Relaxed structures from a DFT study of a single Cu adatom on Cu(111) with a quarter monolayer of N

They can include metastable forms and reference structures, such as a clean host or a free molecule. Learned potentials proposed many of the starting structures, and made any amorphous part.

A clean slab (Cu64N4), relaxed in r2SCAN+rVV10 with the first 32 atoms held:
68
Lattice="10.0709 0 0 5.0354 8.7217 0 0 0 22.9" pbc="T T F"
Cu 1.259 0.727 2
Cu 3.777 0.727 2
Cu 6.294 0.727 2
Cu 8.812 0.727 2
Cu 2.518 2.907 2
Cu 5.035 2.907 2
Cu 7.553 2.907 2
Cu 10.071 2.907 2
Cu 3.777 5.088 2
Cu 6.294 5.088 2
Cu 8.812 5.088 2
Cu 11.33 5.088 2
Cu 5.035 7.268 2
Cu 7.553 7.268 2
Cu 10.071 7.268 2
Cu 12.589 7.268 2
Cu 2.518 1.454 4.056
Cu 5.035 1.454 4.056
Cu 7.553 1.454 4.056
Cu 10.071 1.454 4.056
Cu 3.777 3.634 4.056
Cu 6.294 3.634 4.056
Cu 8.812 3.634 4.056
Cu 11.33 3.634 4.056
Cu 5.035 5.814 4.056
Cu 7.553 5.814 4.056
Cu 10.071 5.814 4.056
Cu 12.589 5.814 4.056
Cu 6.294 7.995 4.056
Cu 8.812 7.995 4.056
Cu 11.33 7.995 4.056
Cu 13.848 7.995 4.056
Cu 0 0 6.121
Cu 2.518 0.001 6.09
Cu 5.035 0 6.121
Cu 7.553 0.001 6.09
Cu 1.26 2.18 6.09
Cu 3.776 2.18 6.09
Cu 6.295 2.18 6.09
Cu 8.811 2.18 6.09
Cu 2.518 4.361 6.121
Cu 5.035 4.362 6.09
Cu 7.553 4.361 6.121
Cu 10.071 4.362 6.09
Cu 3.777 6.541 6.09
Cu 6.293 6.541 6.09
Cu 8.813 6.541 6.09
Cu 11.329 6.541 6.09
Cu 5.035 2.907 8.106
Cu 10.071 2.907 8.106
Cu 7.553 7.268 8.106
Cu 12.589 7.268 8.106
Cu 1.217 0.703 8.182
Cu 3.819 0.703 8.182
Cu 6.252 0.703 8.182
Cu 8.854 0.703 8.182
Cu 2.518 2.956 8.182
Cu 7.553 2.956 8.182
Cu 3.735 5.063 8.182
Cu 6.336 5.063 8.182
Cu 8.77 5.063 8.182
Cu 11.372 5.063 8.182
Cu 5.035 7.317 8.182
Cu 10.071 7.317 8.182
N 2.518 1.454 9.195
N 7.553 1.454 9.195
N 5.035 5.814 9.195
N 10.071 5.814 9.195

A clean slab (Cu64N4), relaxed in PBEsol with the first 32 atoms held:
68
Lattice="10.08 0 0 5.04 8.7295 0 0 0 22.9206" pbc="T T F"
Cu 1.26 0.727 2.002
Cu 3.78 0.727 2.002
Cu 6.3 0.727 2.002
Cu 8.82 0.727 2.002
Cu 2.52 2.91 2.002
Cu 5.04 2.91 2.002
Cu 7.56 2.91 2.002
Cu 10.08 2.91 2.002
Cu 3.78 5.092 2.002
Cu 6.3 5.092 2.002
Cu 8.82 5.092 2.002
Cu 11.34 5.092 2.002
Cu 5.04 7.274 2.002
Cu 7.56 7.274 2.002
Cu 10.08 7.274 2.002
Cu 12.6 7.274 2.002
Cu 2.52 1.455 4.059
Cu 5.04 1.455 4.059
Cu 7.56 1.455 4.059
Cu 10.08 1.455 4.059
Cu 3.78 3.637 4.059
Cu 6.3 3.637 4.059
Cu 8.82 3.637 4.059
Cu 11.34 3.637 4.059
Cu 5.04 5.82 4.059
Cu 7.56 5.82 4.059
Cu 10.08 5.82 4.059
Cu 12.6 5.82 4.059
Cu 6.3 8.002 4.059
Cu 8.82 8.002 4.059
Cu 11.34 8.002 4.059
Cu 13.86 8.002 4.059
Cu 0 0 6.128
Cu 2.52 0.002 6.093
Cu 5.04 0 6.128
Cu 7.56 0.002 6.093
Cu 1.262 2.181 6.093
Cu 3.778 2.181 6.093
Cu 6.302 2.181 6.093
Cu 8.818 2.181 6.093
Cu 2.52 4.365 6.128
Cu 5.04 4.367 6.093
Cu 7.56 4.365 6.128
Cu 10.08 4.367 6.093
Cu 3.782 6.546 6.093
Cu 6.298 6.546 6.093
Cu 8.822 6.546 6.093
Cu 11.338 6.546 6.093
Cu 5.04 2.91 8.103
Cu 10.08 2.91 8.103
Cu 7.56 7.274 8.103
Cu 12.6 7.274 8.103
Cu 1.22 0.705 8.189
Cu 3.819 0.705 8.189
Cu 6.261 0.705 8.189
Cu 8.859 0.705 8.189
Cu 2.52 2.955 8.189
Cu 7.56 2.955 8.189
Cu 3.74 5.069 8.189
Cu 6.339 5.069 8.189
Cu 8.78 5.069 8.189
Cu 11.38 5.069 8.189
Cu 5.04 7.32 8.189
Cu 10.08 7.32 8.189
N 2.52 1.455 9.201
N 7.56 1.455 9.201
N 5.04 5.82 9.201
N 10.08 5.82 9.201

A clean slab (Cu64N4), relaxed in RPBE with the first 32 atoms held:
68
Lattice="10.3891 0 0 5.1946 8.9972 0 0 0 23.6236" pbc="T T F"
Cu 1.299 0.75 2.063
Cu 3.896 0.75 2.063
Cu 6.493 0.75 2.063
Cu 9.091 0.75 2.063
Cu 2.597 2.999 2.063
Cu 5.195 2.999 2.063
Cu 7.792 2.999 2.063
Cu 10.389 2.999 2.063
Cu 3.896 5.248 2.063
Cu 6.493 5.248 2.063
Cu 9.091 5.248 2.063
Cu 11.688 5.248 2.063
Cu 5.195 7.498 2.063
Cu 7.792 7.498 2.063
Cu 10.389 7.498 2.063
Cu 12.986 7.498 2.063
Cu 2.597 1.5 4.184
Cu 5.195 1.5 4.184
Cu 7.792 1.5 4.184
Cu 10.389 1.5 4.184
Cu 3.896 3.749 4.184
Cu 6.493 3.749 4.184
Cu 9.091 3.749 4.184
Cu 11.688 3.749 4.184
Cu 5.195 5.998 4.184
Cu 7.792 5.998 4.184
Cu 10.389 5.998 4.184
Cu 12.986 5.998 4.184
Cu 6.493 8.247 4.184
Cu 9.091 8.247 4.184
Cu 11.688 8.247 4.184
Cu 14.285 8.247 4.184
Cu 0 0 6.324
Cu 2.597 0.002 6.272
Cu 5.195 0 6.324
Cu 7.792 0.002 6.272
Cu 1.3 2.248 6.272
Cu 3.894 2.248 6.272
Cu 6.495 2.248 6.272
Cu 9.089 2.248 6.272
Cu 2.597 4.499 6.324
Cu 5.195 4.5 6.272
Cu 7.792 4.499 6.324
Cu 10.389 4.5 6.272
Cu 3.898 6.747 6.272
Cu 6.492 6.747 6.272
Cu 9.092 6.747 6.272
Cu 11.686 6.747 6.272
Cu 5.195 2.999 8.333
Cu 10.389 2.999 8.333
Cu 7.792 7.498 8.333
Cu 12.986 7.498 8.333
Cu 1.26 0.727 8.443
Cu 3.935 0.727 8.443
Cu 6.454 0.727 8.443
Cu 9.13 0.727 8.443
Cu 2.597 3.044 8.443
Cu 7.792 3.044 8.443
Cu 3.857 5.226 8.443
Cu 6.532 5.226 8.443
Cu 9.051 5.226 8.443
Cu 11.727 5.226 8.443
Cu 5.195 7.543 8.443
Cu 10.389 7.543 8.443
N 2.597 1.5 9.449
N 7.792 1.5 9.449
N 5.195 5.998 9.449
N 10.389 5.998 9.449
